Relaxed structures: In0.1875Ga0.8125As/In0.1875Al0.0625Ga0.75As on In0.1875Al0.0625Ga0.75As(001)

Each layer is strained to the substrate's lattice, and an alloy is one quasirandom cell.

Bulk In0.1875Ga0.8125As, strained in its (001) plane (In0.1875Ga0.8125As), relaxed in r2SCAN+rVV10:
{"group": "Pmm2", "cell": {"a": 8.109, "b": 8.109, "c": 11.47}, "sites": [["As", "2e", 0.2372, 0, 0.1925], ["As", "2e", 0.2391, 0, 0.6948], ["As", "2f", 0.2374, 0.5, 0.6928], ["As", "2f", 0.2483, 0.5, 0.185], ["As", "2g", 0, 0.2498, 0.942], ["As", "2g", 0, 0.2517, 0.4398], ["As", "2h", 0.5, 0.25, 0.4222], ["As", "2h", 0.5, 0.2608, 0.9303], ["Ga", "1a", 0, 0, 0.0634], ["Ga", "1a", 0, 0, 0.5637], ["Ga", "1b", 0, 0.5, 0.0627], ["Ga", "1b", 0, 0.5, 0.5632], ["Ga", "1d", 0.5, 0.5, 0.0612], ["Ga", "4i", 0.2436, 0.2522, 0.3101], ["Ga", "4i", 0.2438, 0.2518, 0.8149], ["In", "1c", 0.5, 0, 0.0624], ["In", "1c", 0.5, 0, 0.5623], ["In", "1d", 0.5, 0.5, 0.5623]]}

Bulk In0.1875Al0.0625Ga0.75As, strained in its (001) plane (1 Al, 16 As, 12 Ga and 3 In atoms), relaxed in r2SCAN+rVV10:
32
Lattice="8.1091 0 0 0 8.1091 0 0 0 11.4657" pbc="T T T"
In 0.02 0.013 0.696
Ga 4.036 0.017 0.701
Ga 0.021 4.037 0.68
Ga 4.042 4.04 0.692
As 6.076 3.968 2.04
As 5.988 0.095 2.149
As 2.045 4.054 2.124
As 2.121 8.105 2.233
Ga 2.06 2.057 3.581
Ga 6.044 2.065 3.574
Ga 2.071 6.048 3.588
In 6.052 6.052 3.584
As 8.104 2.121 4.927
As 4.053 2.045 5.043
As 0.1 5.986 5.015
As 3.969 6.076 5.129
In 0.012 0.02 6.467
Ga 4.036 0.021 6.488
Al 0.015 4.034 6.461
Ga 4.038 4.042 6.479
As 2.036 4.038 7.881
As 6.071 4.053 7.857
As 2.113 0.008 7.99
As 5.992 -0.001 7.965
Ga 2.058 2.057 9.317
Ga 6.043 2.059 9.313
Ga 2.06 6.045 9.321
Ga 6.046 6.048 9.317
As 0.008 2.114 10.643
As 8.108 5.992 10.668
As 4.038 2.04 10.751
As 4.053 6.07 10.775

A superlattice of the two layers (1 Al, 48 As, 38 Ga and 9 In atoms), relaxed in r2SCAN:
96
Lattice="8.1091 0 0 0 8.1091 0 0 0 34.404" pbc="T T T"
In 0.017 0.025 0.738
Ga 4.032 0.027 0.702
Ga 0.022 4.031 0.737
Ga 4.036 4.038 0.739
As 6.065 4.052 2.123
As 2.141 0.023 2.231
As 5.965 0.004 2.188
As 2.046 4.029 2.166
Ga 2.08 2.04 3.607
Ga 6.025 2.041 3.559
Ga 2.082 6.068 3.561
Ga 6.026 6.069 3.552
As 8.106 6.084 4.844
As 8.096 2.025 4.863
As 4.064 2.039 5.068
As 4.056 6.069 5.051
Ga 4.057 4.057 6.471
In 8.104 4.059 6.461
Ga 4.057 8.106 6.477
In 8.104 8.104 6.462
As 2.131 4.054 7.957
As 5.976 4.056 7.963
As 2.116 8.108 7.976
As 5.991 8.106 7.981
Ga 2.081 2.038 9.358
Ga 6.027 2.038 9.359
Ga 2.081 6.069 9.357
Ga 6.027 6.069 9.359
As 8.108 2.111 10.675
As 8.107 5.995 10.67
As 4.055 2.016 10.829
As 4.056 6.091 10.825
Ga 4.057 4.057 12.198
Ga 8.106 4.057 12.164
Ga 4.057 8.104 12.246
In 8.104 8.104 12.188
As 2.034 4.063 13.578
As 6.075 4.056 13.594
As 2.104 8.097 13.704
As 6.004 8.104 13.721
Ga 2.054 2.063 15.008
Ga 6.053 2.063 15.048
Ga 2.054 6.043 15.052
Ga 6.054 6.043 15.06
As 0.021 2.117 16.365
As 0.004 5.987 16.408
As 4.029 2.043 16.461
As 4.051 6.067 16.503
In 0.026 0.016 17.888
Ga 4.032 0.02 17.887
Ga 0.026 4.032 17.877
Ga 4.038 4.036 17.883
As 6.076 3.965 19.228
As 5.987 0.099 19.333
As 2.047 4.051 19.322
As 2.123 8.107 19.427
Ga 2.062 2.056 20.778
Ga 6.043 2.066 20.765
Ga 2.074 6.048 20.781
In 6.053 6.053 20.769
As 8.103 2.122 22.119
As 4.055 2.044 22.237
As 0.099 5.986 22.205
As 3.973 6.076 22.318
In 0.011 0.021 23.657
Ga 4.038 0.02 23.681
Al 0.016 4.036 23.652
Ga 4.04 4.042 23.672
As 2.037 4.039 25.072
As 6.073 4.053 25.05
As 2.113 0.009 25.179
As 5.993 -0.001 25.157
Ga 2.059 2.057 26.509
Ga 6.044 2.058 26.506
Ga 2.061 6.047 26.511
Ga 6.046 6.048 26.509
As 0.009 2.112 27.835
As 4.039 2.04 27.946
As 0 5.995 27.857
As 4.054 6.072 27.968
Ga 0.021 4.038 29.331
In 0.02 0.012 29.357
Ga 4.037 0.017 29.366
Ga 4.043 4.042 29.352
As 6.081 3.973 30.696
As 5.991 0.095 30.816
As 2.04 4.055 30.777
As 2.118 8.105 30.898
Ga 2.055 2.065 32.238
Ga 6.05 2.075 32.233
Ga 2.065 6.042 32.249
In 6.059 6.048 32.25
As 8.107 2.121 33.596
As 4.052 2.057 33.686
As 0.102 5.988 33.691
As 3.965 6.066 33.78
